Relaxed structures from a DFT study of an O vacancy near the interface of amorphous HfO2 on amorphous In2O3

They can include metastable forms and reference structures, such as a clean host or a free molecule. Learned potentials proposed many of the starting structures, and made any amorphous part.

A periodic cell (Hf80In104O315), relaxed in HSE06:
499
Lattice="11 11 0 -11 11 0 0 0 26.2338" pbc="T T T"
O -0.156 9.358 0.059
O 0.21 4.373 0.212
O -1.502 6.946 0.199
Hf -3.322 8.002 0.244
O -5.128 9.267 0.183
Hf 5.452 5.495 0.303
Hf 7.693 8.091 0.269
O 5.782 9.469 0.265
O -1.504 18.151 0.343
Hf -5.55 5.577 0.469
O -0.129 15.388 0.548
In 1.732 16.488 0.482
In -1.281 11.054 0.558
In 9.724 11.183 0.61
O -3.317 11.614 0.6
O -9.961 11.718 0.589
O 1.007 11.662 0.566
O 3.721 17.477 0.645
O 3.722 6.348 0.699
O 7.686 11.872 0.739
In 1.622 5.775 0.785
O 2.565 14.565 1.018
O 2.961 3.015 1.172
In -7.149 8.517 1.202
O 2.732 9.596 1.174
In 0.627 13.608 1.239
O 1.757 20.088 1.286
In 0.818 2.768 1.408
In 4.303 8.267 1.429
O -7.219 10.685 1.43
In -5.176 11.079 1.415
In 5.731 11.333 1.412
O 6.351 7.19 1.611
O 8.636 9.386 1.625
O 3.768 12.236 1.615
O -4.359 6.967 1.671
O -2.34 9.221 1.697
O -1.24 12.762 1.85
In -0.182 19.271 1.841
O -1.066 1.879 1.87
In -0.32 8.371 2.033
In 7.986 13.793 2.037
In -3.132 13.943 2.01
O -5.329 15.608 2.083
O 5.505 15.634 2.215
O 1.344 7.198 2.313
O -5.022 12.93 2.381
O 0.967 17.318 2.377
In -8.995 10.928 2.5
In 2.118 11.103 2.493
O 6.107 13.032 2.629
O 1.059 4.574 2.681
In 4.182 14.046 2.706
In -6.705 14.143 2.756
O -2.646 15.845 2.863
O -2.571 4.625 2.998
O -7.069 7.824 3.23
O 0.223 10.154 3.194
O 1.297 12.958 3.181
O 1.418 1.804 3.29
O 5.734 10.211 3.27
O 0.108 21.181 3.265
O 4.161 7.637 3.433
In 7.635 9.245 3.39
O -5.14 10.179 3.409
In -4.356 16.964 3.399
In -4.212 5.829 3.452
In -3.333 9.12 3.489
In -0.768 16.494 3.575
In -0.691 5.305 3.691
O -1.157 7.405 3.741
O -1.156 18.604 3.656
In -0.687 1.289 3.905
In -0.89 12.312 3.875
In 2.43 17.495 3.901
In 2.418 6.51 3.957
O -2.906 13.145 3.992
O 8.278 12.903 4.061
O 3.286 15.493 4.104
O 3.481 4.555 4.213
O -0.632 14.42 4.364
O 7.097 7.635 4.493
O 2.731 10.582 4.539
In 1.584 3.527 4.573
O -3.865 7.531 4.597
O -8.298 10.514 4.603
In -4.623 11.979 4.568
In 6.368 11.961 4.578
O -6.579 13.061 4.612
In 1.469 14.475 4.646
O -0.543 3.305 4.68
O 4.34 13.071 4.652
In -6.636 9.149 4.792
O -2.803 10.604 4.831
In 4.347 9.124 4.883
O 7.931 10.413 5.041
O 0.896 16.474 5.108
In 0.886 9.681 5.186
In 0.837 20.609 5.212
O 0.98 5.526 5.251
O -4.579 4.988 5.378
O -4.553 16.035 5.354
In -2.592 3.465 5.509
O 2.265 8.04 5.476
In -2.67 14.637 5.486
O 2.187 18.939 5.454
O -1.798 16.547 5.635
In -2.067 18.591 5.625
O -1.798 5.413 5.698
In -1.951 7.457 5.737
O -0.256 11.574 5.705
O -0.271 0.486 5.777
In -6.169 14.784 5.823
In 4.785 14.784 5.781
In -7.749 11.915 6.149
O -5.817 10.807 6.169
O 5.133 10.771 6.176
In 3.257 11.921 6.174
O -4.25 13.431 6.224
O 6.737 13.385 6.2
O 1.866 2.587 6.412
O 1.844 13.597 6.448
O -0.586 8.926 6.505
O -0.629 19.887 6.547
O -6.284 8.053 6.605
O 4.711 8.028 6.697
In -1.951 10.564 6.694
In 9.033 10.569 6.744
In -0.202 4.955 7.004
In -4.874 6.393 7.046
In -0.235 16.096 6.972
In 6.11 6.386 7.107
O 4.26 5.317 7.217
In 2.831 6.944 7.213
O -3.342 7.924 7.209
O 7.626 7.907 7.209
O 4.247 16.337 7.159
In 2.857 17.983 7.218
O -1.298 14.207 7.324
O -1.305 3.113 7.424
O -6.751 13.434 7.436
O 4.245 13.451 7.445
In 0.372 1.606 7.541
O -9.067 10.932 7.621
O 1.911 10.936 7.602
In 0.34 12.645 7.551
In -5.218 9.4 7.931
In -4.967 12.421 7.858
In 6.027 12.438 7.876
O 1.654 5.165 8.015
In 5.791 9.399 7.963
O 1.642 16.2 7.959
O -3.551 10.808 8.066
O 7.434 10.826 8.126
O -0.876 6.504 8.26
O -0.838 11.148 8.419
O -0.874 17.519 8.35
In 2.971 3.671 8.516
O 10.171 11.132 8.463
In 2.95 14.698 8.495
O -3.666 5.193 8.586
In 0.4 9.336 8.645
O -3.667 16.181 8.593
O 1.742 7.779 8.725
O 1.755 18.788 8.738
In 0.371 20.31 8.675
O -6.274 11.017 8.985
O 4.724 11.031 8.999
In -2.691 7.182 9.096
O -5.058 7.676 9.09
O 5.988 7.685 9.142
In -2.705 18.2 9.115
In -2.277 3.516 9.331
O 1.552 13.228 9.342
In -2.264 14.527 9.296
O 1.553 2.222 9.353
In -8.316 11.384 9.61
In 2.688 11.406 9.61
O -4.357 13.417 9.595
O 6.634 13.436 9.606
In 0.721 6.091 9.693
O -1.409 8.889 9.706
In 0.747 17.069 9.71
O -1.439 19.893 9.739
O -0.488 4.367 9.891
O -0.46 15.328 9.863
In -2.365 10.826 10.004
In 8.633 10.839 10.038
O 4.069 4.27 10.127
O 4.055 15.318 10.094
In 6.059 15.537 10.134
In -4.931 15.511 10.154
O -9.628 10.049 10.493
O 1.393 10.05 10.472
O -1.657 1.845 10.64
O -1.659 12.84 10.607
O -4.312 10.017 10.787
O 6.672 10.029 10.843
In -5.38 11.832 10.842
In 5.609 11.851 10.867
In 0.376 2.929 11.083
In -5.309 8.019 11.15
In 0.369 13.907 11.085
O -3.059 7.33 11.172
In 5.699 8.006 11.193
O -3.063 18.32 11.207
O -3.146 4.292 11.289
O -7.409 7.449 11.27
O 3.598 7.438 11.28
O -7.349 12.138 11.328
O 3.639 12.18 11.334
O -3.125 15.286 11.281
O 0.465 7.177 11.438
O 0.462 18.173 11.444
O 1.672 4.777 11.509
O 1.674 15.779 11.499
O -5.247 5.914 11.71
O 5.756 5.889 11.732
In -1.299 8.289 11.821
In 2.013 8.61 11.838
In -1.304 19.284 11.842
In 2.007 19.609 11.847
In 3.672 5.419 11.942
In 3.675 16.432 11.935
O -1.962 10.302 12.066
O 9.036 10.301 12.091
In -2.71 13.603 12.407
In 8.293 13.62 12.427
O -4.229 12.181 12.477
O 6.77 12.202 12.492
O 0.99 1.636 12.724
In -3.322 5.888 12.72
O 0.976 12.622 12.725
In -3.31 16.863 12.736
O -0.752 3.711 12.848
O -0.749 14.709 12.844
In 0.25 16.532 12.948
In 0.244 5.537 12.95
In -7.921 13.191 13.028
In 3.059 13.227 13.047
O -6.586 14.71 13.11
O 4.43 14.723 13.097
O -5.181 8.71 13.168
O 5.817 8.706 13.201
In -3.798 10.261 13.225
In 7.192 10.269 13.226
O 0.192 9.075 13.295
In -0.488 11.026 13.3
In 10.533 11.039 13.282
O 0.187 20.074 13.305
O -1.493 6.8 13.39
O -1.482 17.789 13.407
O 3.091 9.092 13.545
O -7.906 9.085 13.55
O -1.715 12.593 13.995
O 9.292 12.592 14.002
O -3.815 14.467 14.148
O 1.566 3.992 14.241
O 3.989 6.091 14.175
O 7.19 14.476 14.166
O 1.592 14.964 14.221
O 3.981 17.095 14.162
Hf 0.126 2.683 14.6
O -4.271 6.008 14.556
O -7.353 12.003 14.608
O 3.646 12.014 14.604
Hf 0.123 13.682 14.596
O -4.249 16.993 14.572
O 0.784 6.476 14.739
Hf -6.49 8.108 14.701
Hf 4.493 8.109 14.716
O 8.701 9.246 14.704
O -2.283 9.285 14.679
O 0.786 17.453 14.745
In -8.76 10.424 14.845
In 2.237 10.436 14.832
Hf -5.606 15.33 14.791
Hf 5.398 15.332 14.786
O 0.517 0.562 15.109
Hf -0.567 8.048 15.118
O -4.105 11.358 15.144
O 6.898 11.356 15.146
O 0.512 11.572 15.116
Hf -0.571 19.036 15.123
Hf 2.424 5.519 15.523
Hf 2.434 16.518 15.521
Hf -3.065 13.213 15.595
Hf 7.938 13.212 15.602
O -1.327 14.647 15.645
O -1.324 3.644 15.652
O 1.178 8.862 15.737
O 1.182 19.839 15.736
O -4.842 8.408 15.823
O 3.587 3.868 15.928
O 6.124 8.387 15.857
O 3.592 14.867 15.928
O -7.137 9.758 16.073
O 3.847 9.77 16.076
Hf -6.074 11.62 16.197
Hf 4.917 11.627 16.199
O -5.104 13.607 16.247
O -1.78 6.53 16.27
O 3.308 7.211 16.325
O 5.896 13.604 16.256
O -1.766 17.534 16.286
O 3.329 18.204 16.322
Hf -3.856 6.832 16.427
Hf -3.858 17.829 16.434
Hf -2.925 10.072 16.479
Hf 8.078 10.077 16.482
O 0.887 2.447 16.599
O -1.863 11.829 16.576
O 9.138 11.832 16.577
O 0.885 13.465 16.599
O -5.297 5.353 16.682
O -5.303 16.352 16.688
O -0.98 9.352 16.902
O -0.96 20.385 16.913
Hf -1.618 4.739 17.291
Hf -1.619 15.739 17.291
Hf 0.086 0.754 17.384
O 1.738 5.06 17.372
Hf 2.243 8.529 17.399
Hf 0.084 11.777 17.388
O 1.754 16.071 17.381
Hf 2.249 19.515 17.394
O -2.975 3.236 17.462
O -4.753 10.708 17.473
O 6.238 10.706 17.467
O -2.975 14.235 17.456
Hf 2.565 3.126 17.633
O -7.341 12.159 17.628
O 3.651 12.171 17.628
Hf 2.569 14.13 17.645
O -3.198 8.363 17.759
O 7.817 8.366 17.754
O -9.474 10.413 17.868
O 1.5 10.42 17.891
Hf -4.772 14.984 17.987
Hf 6.223 14.981 17.985
O -3.375 5.609 18.241
O 0.642 7.486 18.155
O -3.373 16.608 18.246
O 0.643 18.484 18.156
O -6.606 14.424 18.554
O 4.387 14.444 18.569
O -0.399 4.434 18.784
Hf -1.114 8.601 18.812
O -2.53 10.356 18.822
O 8.456 10.36 18.819
O -0.394 15.432 18.782
Hf -1.124 19.597 18.805
O 1.498 1.661 18.943
O 1.492 12.677 18.941
O -0.912 1.51 19.036
O -0.92 12.519 19.044
Hf 6.546 9.65 19.108
Hf -4.441 9.652 19.116
O -7.843 9.024 19.208
O 3.16 9.036 19.208
Hf 1.2 5.811 19.374
O -5.185 7.828 19.411
O 5.828 7.814 19.411
Hf -8.085 11.135 19.362
Hf 2.907 11.144 19.378
Hf 1.196 16.809 19.371
O 2.126 3.875 19.627
O 3.125 6.282 19.582
O 2.119 14.884 19.646
O 3.121 17.268 19.621
O -1.97 7.175 19.914
O -6.042 10.698 19.909
O 4.95 10.703 19.909
O -1.97 18.164 19.916
Hf 0.234 2.897 20.121
Hf 0.23 13.902 20.125
O -4.879 15.433 20.085
O 6.126 15.431 20.082
Hf -3.876 6.374 20.219
Hf -3.884 17.364 20.247
O -0.521 9.853 20.266
O -0.525 20.843 20.256
Hf -2.059 11.545 20.439
Hf 8.93 11.56 20.425
Hf -6.996 7.667 20.549
Hf 4.011 7.66 20.538
Hf -6.915 14.609 20.521
Hf 4.08 14.643 20.543
O -3.796 12.741 20.623
O 7.19 12.751 20.608
O 0.495 7.373 20.681
O 0.488 18.371 20.677
O -7.35 12.647 20.803
O 3.65 12.675 20.786
O 7.161 10.19 21.046
O -3.824 10.19 21.062
O 0.279 4.87 21.18
O -9.091 10.687 21.21
O 1.916 10.708 21.219
O 0.257 15.862 21.188
O -1.415 2.424 21.322
O -2.598 5.095 21.284
O -1.404 13.416 21.344
O -2.576 16.08 21.283
O -5.554 6.598 21.509
Hf -5.383 11.715 21.547
Hf 5.606 11.734 21.541
O 5.448 6.627 21.554
Hf 0.815 20.042 21.749
Hf -1.122 6.478 21.847
Hf 0.83 9.049 21.753
Hf -3.571 14.445 21.838
Hf 7.403 14.457 21.819
Hf -1.123 17.485 21.839
O 1.085 2.417 21.984
O 3.197 4.668 21.958
O -3.232 7.533 22.02
O 1.092 13.441 22
O 3.178 15.653 22.029
O -3.207 18.518 22.022
O 2.769 8.013 22.083
O -5.627 13.797 22.143
O 5.353 13.806 22.146
O 2.77 19.036 22.108
O -1.703 11.058 22.39
O 9.292 11.061 22.367
O -1.006 8.463 22.649
O -6.745 10.852 22.743
O 4.233 10.91 22.747
O -1.013 19.469 22.666
Hf -8.547 11.991 22.792
Hf 2.46 12.02 22.83
Hf -2.976 9.485 22.897
Hf 7.987 9.521 22.87
Hf 1.295 4.39 23.006
Hf 1.296 15.397 22.999
O -4.597 4.736 23.211
O 0.634 6.399 23.237
O -4.557 15.76 23.173
O 0.656 17.405 23.186
Hf -0.807 1.738 23.268
Hf -0.774 12.72 23.273
Hf -4.586 6.759 23.382
Hf 6.483 6.778 23.433
O -4.238 11.241 23.547
O 6.756 11.246 23.526
O -2.8 13.709 23.508
O 8.164 13.689 23.464
O -4.912 8.789 23.587
O 6.057 8.793 23.559
Hf -6.577 15.374 23.594
Hf 4.412 15.356 23.68
O -10.218 11.531 23.809
O 0.799 11.527 23.792
O -7.969 13.742 23.778
O -0.302 3.61 23.935
O -1.797 6.2 23.877
O 1.13 8.954 23.854
O 3.015 13.752 23.863
O -1.781 17.167 23.935
O 1.137 19.944 23.865
Hf 2.598 7.231 24.039
O -0.223 14.576 24.048
O 4.471 17.413 23.97
O 4.583 6.381 24.117
Hf 2.538 18.252 24.064
O 2.522 5.156 24.434
Hf 5 10.256 24.547
O 2.442 16.159 24.543
Hf -6.01 10.21 24.57
Hf -0.562 7.778 24.691
Hf -0.604 18.809 24.702
O 8.406 8.815 24.753
O -2.439 8.906 24.807
O -7.915 11.332 24.819
O 3.109 11.353 24.91
O 3.505 8.839 24.961
O -1.626 12.073 25.009
O 9.318 12.064 24.996
Hf -3.58 12.651 25.082
Hf 7.421 12.762 25.097
O -7.598 8.85 25.184
In -1.616 15.608 25.32
In -1.54 4.735 25.373
O -4.244 6.519 25.413
O -6.026 14.852 25.495
O -4.125 17.478 25.465
O 1.273 7.308 25.65
Hf 1.771 9.982 25.59
Hf -9.395 10.11 25.564
O -5.554 12.021 25.604
O 5.469 12.12 25.573
O 4.922 14.931 25.612
In -7.347 13.127 25.733
O 1.124 18.174 25.652
In 3.571 13.188 25.897
O -0.341 20.503 26.016
O -3.052 3.52 26.176
O -3.147 14.447 26.167
